Relaxed surfaces of YPt4B (P6/mmm)

Miller indices refer to the conventional cell with roughly a = 5.5 Å, c = 7.4 Å. A slab's termination, or an adsorbate's site, needn't be the most stable one. Unless it was free, the lattice is the bulk crystal's, which may come from another functional.

A (0001) slab (4 B, 16 Pt and 4 Y atoms), relaxed in r2SCAN with the first 12 atoms held:
24
Lattice="5.401 0 0 -2.7005 4.6774 0 0 0 28.3062" pbc="T T F"
Pt 2.701 0 6.414
Pt -1.35 2.339 6.414
Pt 1.35 2.339 6.414
Y 0 0 7.798
B 2.701 1.559 7.913
B 0 3.118 7.913
Pt 2.701 0 9.472
Pt -1.35 2.339 9.472
Pt 1.35 2.339 9.472
Y 0 0 11.753
Pt 2.701 1.559 11.753
Pt 0 3.118 11.753
Pt 2.701 0 14.05
Pt -1.35 2.339 14.05
Pt 1.35 2.339 14.05
Y 0 0 15.523
B 2.701 1.559 15.612
B 0 3.118 15.612
Pt 2.701 0 17.123
Pt -1.35 2.339 17.123
Pt 1.35 2.339 17.123
Y 0 0 19.18
Pt 2.701 1.559 19.439
Pt 0 3.118 19.439

A (0001) slab with H added as an adsorbate (12 B, 1 H, 48 Pt and 12 Y atoms), relaxed in r2SCAN with the first 36 atoms held:
73
Lattice="0 9.3549 0 -8.1016 4.6774 0 0 0 28.3062" pbc="T T F"
Pt -4.051 2.339 6.414
Pt -1.35 2.339 6.414
Pt -5.401 4.677 6.414
Pt 0 4.677 6.414
Pt -6.751 7.016 6.414
Pt -4.051 7.016 6.414
Pt -1.35 7.016 6.414
Pt -2.701 9.355 6.414
Pt -6.751 11.694 6.414
Y 0 0 7.798
Y -2.701 4.677 7.798
Y -5.401 9.355 7.798
B -2.701 1.559 7.913
B -5.401 3.118 7.913
B 0 3.118 7.913
B -5.401 6.237 7.913
B 0 6.237 7.913
B -2.701 7.796 7.913
Pt -4.051 2.339 9.472
Pt -1.35 2.339 9.472
Pt -5.401 4.677 9.472
Pt 0 4.677 9.472
Pt -6.751 7.016 9.472
Pt -4.051 7.016 9.472
Pt -1.35 7.016 9.472
Pt -2.701 9.355 9.472
Pt -6.751 11.694 9.472
Y 0 0 11.753
Pt -2.701 1.559 11.753
Pt -5.401 3.118 11.753
Pt 0 3.118 11.753
Y -2.701 4.677 11.753
Pt -5.401 6.237 11.753
Pt 0 6.237 11.753
Pt -2.701 7.796 11.753
Y -5.401 9.355 11.753
Pt -1.337 2.317 14.048
Pt -6.755 11.7 14.032
Pt -4.046 2.336 14.063
Pt -5.4 4.68 14.059
Pt 0 4.672 14.063
Pt -6.741 7.01 14.053
Pt -4.049 7.014 14.059
Pt -1.353 7.017 14.059
Pt -2.7 9.343 14.053
Y -2.703 4.681 15.512
Y -5.409 9.368 15.517
Y -8.092 14.016 15.53
B -5.42 3.142 15.61
B -5.417 6.225 15.631
B -0.011 6.265 15.61
B -8.069 7.768 15.592
B -2.683 7.804 15.631
B -2.693 10.872 15.592
Pt -1.333 2.308 17.071
Pt -4.047 2.352 17.068
Pt -0.013 4.681 17.068
Pt -4.049 7.013 17.093
Pt -6.763 11.715 17.111
Pt -5.408 4.681 17.185
Pt -6.75 7.019 17.171
Pt -1.35 7.024 17.185
Pt -2.704 9.355 17.171
Y -0.024 0.041 19.14
Y -2.745 4.755 19.174
Y -5.343 9.255 19.176
Pt -2.69 1.815 19.426
Pt -0.227 3.238 19.426
Pt -5.326 6.291 19.462
Pt -2.785 7.758 19.462
Pt -7.889 10.745 19.462
Pt -5.362 12.204 19.462
H -6.929 12.001 20.289

A (0001) slab with H added as an adsorbate (12 B, 1 H, 48 Pt and 12 Y atoms), relaxed in r2SCAN with the first 36 atoms held:
73
Lattice="0 9.3549 0 -8.1016 4.6774 0 0 0 28.3062" pbc="T T F"
Pt -4.051 2.339 6.414
Pt -1.35 2.339 6.414
Pt -5.401 4.677 6.414
Pt 0 4.677 6.414
Pt -6.751 7.016 6.414
Pt -4.051 7.016 6.414
Pt -1.35 7.016 6.414
Pt -2.701 9.355 6.414
Pt -6.751 11.694 6.414
Y 0 0 7.798
Y -2.701 4.677 7.798
Y -5.401 9.355 7.798
B -2.701 1.559 7.913
B -5.401 3.118 7.913
B 0 3.118 7.913
B -5.401 6.237 7.913
B 0 6.237 7.913
B -2.701 7.796 7.913
Pt -4.051 2.339 9.472
Pt -1.35 2.339 9.472
Pt -5.401 4.677 9.472
Pt 0 4.677 9.472
Pt -6.751 7.016 9.472
Pt -4.051 7.016 9.472
Pt -1.35 7.016 9.472
Pt -2.701 9.355 9.472
Pt -6.751 11.694 9.472
Y 0 0 11.753
Pt -2.701 1.559 11.753
Pt -5.401 3.118 11.753
Pt 0 3.118 11.753
Y -2.701 4.677 11.753
Pt -5.401 6.237 11.753
Pt 0 6.237 11.753
Pt -2.701 7.796 11.753
Y -5.401 9.355 11.753
Pt -4.04 2.347 14.045
Pt -5.414 4.682 14.045
Pt -4.061 7.025 14.045
Pt -1.352 7.003 14.045
Pt -2.688 9.36 14.045
Pt -6.749 11.68 14.045
Pt -1.342 2.343 14.077
Pt 0 4.668 14.077
Pt -6.759 7.021 14.077
Y -2.703 4.679 15.533
Y -5.398 9.357 15.533
Y 0 9.352 15.533
B -2.68 1.571 15.6
B -5.401 3.118 15.577
B -5.422 6.249 15.6
B 0 6.212 15.6
B -2.701 7.796 15.577
B 0 3.118 15.675
Pt -4.01 2.398 17.082
Pt -5.472 4.683 17.082
Pt -1.381 6.951 17.082
Pt -4.092 7.075 17.082
Pt -2.629 9.361 17.082
Pt -6.721 11.629 17.082
Pt -1.338 2.346 17.204
Pt 0 4.664 17.204
Pt -6.763 7.023 17.204
Y 0 0.165 19.228
Y -2.557 4.595 19.228
Y -5.544 9.272 19.228
Pt -5.401 3.118 19.407
Pt -5.01 6.011 19.427
Pt 0 6.688 19.427
Pt -2.701 7.796 19.407
Pt -3.092 10.688 19.427
Pt 0 3.118 19.569
H 0 3.118 21.148

A (0001) slab with S added as an adsorbate (12 B, 48 Pt, 1 S and 12 Y atoms), relaxed in r2SCAN with the first 36 atoms held:
73
Lattice="0 9.3549 0 -8.1016 4.6774 0 0 0 28.3062" pbc="T T F"
Pt -4.051 2.339 6.414
Pt -1.35 2.339 6.414
Pt -5.401 4.677 6.414
Pt 0 4.677 6.414
Pt -6.751 7.016 6.414
Pt -4.051 7.016 6.414
Pt -1.35 7.016 6.414
Pt -2.701 9.355 6.414
Pt -6.751 11.694 6.414
Y 0 0 7.798
Y -2.701 4.677 7.798
Y -5.401 9.355 7.798
B -2.701 1.559 7.913
B -5.401 3.118 7.913
B 0 3.118 7.913
B -5.401 6.237 7.913
B 0 6.237 7.913
B -2.701 7.796 7.913
Pt -4.051 2.339 9.472
Pt -1.35 2.339 9.472
Pt -5.401 4.677 9.472
Pt 0 4.677 9.472
Pt -6.751 7.016 9.472
Pt -4.051 7.016 9.472
Pt -1.35 7.016 9.472
Pt -2.701 9.355 9.472
Pt -6.751 11.694 9.472
Y 0 0 11.753
Pt -2.701 1.559 11.753
Pt -5.401 3.118 11.753
Pt 0 3.118 11.753
Y -2.701 4.677 11.753
Pt -5.401 6.237 11.753
Pt 0 6.237 11.753
Pt -2.701 7.796 11.753
Y -5.401 9.355 11.753
Pt -4.048 2.344 14.041
Pt -1.35 2.345 14.044
Pt -5.396 4.68 14.044
Pt -1.354 7.01 14.032
Pt -0.002 4.679 14.055
Pt -6.749 7.021 14.051
Pt -4.049 7.015 14.055
Pt -2.71 9.353 14.076
Pt -6.748 11.685 14.076
Y -5.411 9.338 15.539
Y -0.01 9.338 15.505
B -2.715 1.578 15.578
B -5.378 3.115 15.578
Y -2.692 4.692 15.553
B -0.021 6.21 15.633
B -5.375 6.254 15.603
B -8.099 7.827 15.603
B -2.713 7.764 15.633
Pt -1.355 2.319 17.059
Pt -5.416 4.664 17.059
Pt -6.737 7.041 17.085
Pt -1.356 7.007 17.128
Pt -2.742 9.333 17.103
Pt -6.75 11.647 17.103
Pt -4.063 11.672 17.121
Pt -0.023 4.661 17.205
Pt -4.054 6.987 17.205
Y -0.016 9.326 19.194
Y -5.376 9.398 19.187
Y -2.708 4.664 19.28
Pt -2.653 1.622 19.416
Pt -0.021 2.85 19.429
Pt -5.37 3.191 19.416
Pt -5.623 6.084 19.429
Pt -2.673 7.945 19.466
Pt -7.985 11.012 19.466
S -1.62 6.55 20.974

A (0001) slab with S added as an adsorbate (12 B, 48 Pt, 1 S and 12 Y atoms), relaxed in r2SCAN with the first 36 atoms held:
73
Lattice="0 9.3549 0 -8.1016 4.6774 0 0 0 28.3062" pbc="T T F"
Pt -4.051 2.339 6.414
Pt -1.35 2.339 6.414
Pt -5.401 4.677 6.414
Pt 0 4.677 6.414
Pt -6.751 7.016 6.414
Pt -4.051 7.016 6.414
Pt -1.35 7.016 6.414
Pt -2.701 9.355 6.414
Pt -6.751 11.694 6.414
Y 0 0 7.798
Y -2.701 4.677 7.798
Y -5.401 9.355 7.798
B -2.701 1.559 7.913
B -5.401 3.118 7.913
B 0 3.118 7.913
B -5.401 6.237 7.913
B 0 6.237 7.913
B -2.701 7.796 7.913
Pt -4.051 2.339 9.472
Pt -1.35 2.339 9.472
Pt -5.401 4.677 9.472
Pt 0 4.677 9.472
Pt -6.751 7.016 9.472
Pt -4.051 7.016 9.472
Pt -1.35 7.016 9.472
Pt -2.701 9.355 9.472
Pt -6.751 11.694 9.472
Y 0 0 11.753
Pt -2.701 1.559 11.753
Pt -5.401 3.118 11.753
Pt 0 3.118 11.753
Y -2.701 4.677 11.753
Pt -5.401 6.237 11.753
Pt 0 6.237 11.753
Pt -2.701 7.796 11.753
Y -5.401 9.355 11.753
Pt -1.35 2.339 14.036
Pt -5.401 4.677 14.036
Pt -6.747 7.024 14.041
Pt -4.055 11.686 14.041
Pt -0.002 4.684 14.067
Pt -4.044 7.018 14.067
Pt -1.35 7.016 14.05
Pt -2.699 9.348 14.067
Pt -6.758 11.692 14.067
Y -2.697 4.683 15.549
Y -0.003 9.349 15.549
Y -5.401 9.355 15.541
B -5.392 6.25 15.574
B 0.001 6.236 15.644
B -8.095 7.811 15.574
B -2.701 7.796 15.644
B -2.707 10.899 15.574
B -5.411 12.46 15.574
Pt -1.35 2.339 17.033
Pt -5.401 4.677 17.033
Pt -1.35 7.016 17.132
Pt -6.726 7.061 17.075
Pt -4.076 11.649 17.075
Pt -4.054 7.02 17.172
Pt -8.097 9.354 17.172
Pt -2.705 9.355 17.172
Pt -6.748 11.69 17.172
Y -5.401 9.355 19.175
Pt -2.677 1.954 19.42
Pt -0.023 2.723 19.42
Pt -5.07 3.336 19.42
Y -2.594 4.861 19.363
Pt -5.732 6.019 19.42
Pt -2.785 7.845 19.446
Y -0.106 9.171 19.363
Pt -8.017 10.865 19.446
S -1.35 7.016 21.073

A (0001) slab (12 B, 48 Pt and 12 Y atoms), relaxed in r2SCAN with the first 36 atoms held:
72
Lattice="0 9.3549 0 -8.1016 4.6774 0 0 0 28.3062" pbc="T T F"
Pt -4.051 2.339 6.414
Pt -1.35 2.339 6.414
Pt -5.401 4.677 6.414
Pt 0 4.677 6.414
Pt -6.751 7.016 6.414
Pt -4.051 7.016 6.414
Pt -1.35 7.016 6.414
Pt -2.701 9.355 6.414
Pt -6.751 11.694 6.414
Y 0 0 7.798
Y -2.701 4.677 7.798
Y -5.401 9.355 7.798
B -2.701 1.559 7.913
B -5.401 3.118 7.913
B 0 3.118 7.913
B -5.401 6.237 7.913
B 0 6.237 7.913
B -2.701 7.796 7.913
Pt -4.051 2.339 9.472
Pt -1.35 2.339 9.472
Pt -5.401 4.677 9.472
Pt 0 4.677 9.472
Pt -6.751 7.016 9.472
Pt -4.051 7.016 9.472
Pt -1.35 7.016 9.472
Pt -2.701 9.355 9.472
Pt -6.751 11.694 9.472
Y 0 0 11.753
Pt -2.701 1.559 11.753
Pt -5.401 3.118 11.753
Pt 0 3.118 11.753
Y -2.701 4.677 11.753
Pt -5.401 6.237 11.753
Pt 0 6.237 11.753
Pt -2.701 7.796 11.753
Y -5.401 9.355 11.753
Pt -4.051 2.338 14.053
Pt -1.35 2.339 14.052
Pt -5.401 4.677 14.052
Pt 0 4.678 14.054
Pt -6.751 7.017 14.053
Pt -4.051 7.016 14.054
Pt -1.35 7.016 14.054
Pt -2.701 9.355 14.054
Pt -6.752 11.693 14.054
Y 0 0 15.519
Y -2.701 4.677 15.519
Y -5.401 9.355 15.519
B -2.692 1.554 15.612
B -5.41 3.123 15.612
B -0.008 3.124 15.612
B -5.392 6.232 15.612
B -2.709 7.801 15.614
B -8.093 10.909 15.614
Pt -4.05 2.339 17.099
Pt -1.35 2.339 17.133
Pt -5.401 4.677 17.133
Pt 0 4.677 17.134
Pt -6.752 7.016 17.099
Pt -4.051 7.017 17.134
Pt -1.35 7.016 17.105
Pt -2.701 9.355 17.134
Pt -6.751 11.693 17.134
Y -2.7 4.678 19.17
Y -5.401 9.355 19.18
Y -0.001 9.354 19.17
Pt -2.759 1.597 19.439
Pt -5.339 3.086 19.439
Pt -5.463 6.268 19.439
Pt -0.04 6.26 19.44
Pt -8.043 7.758 19.439
Pt -2.661 7.773 19.44
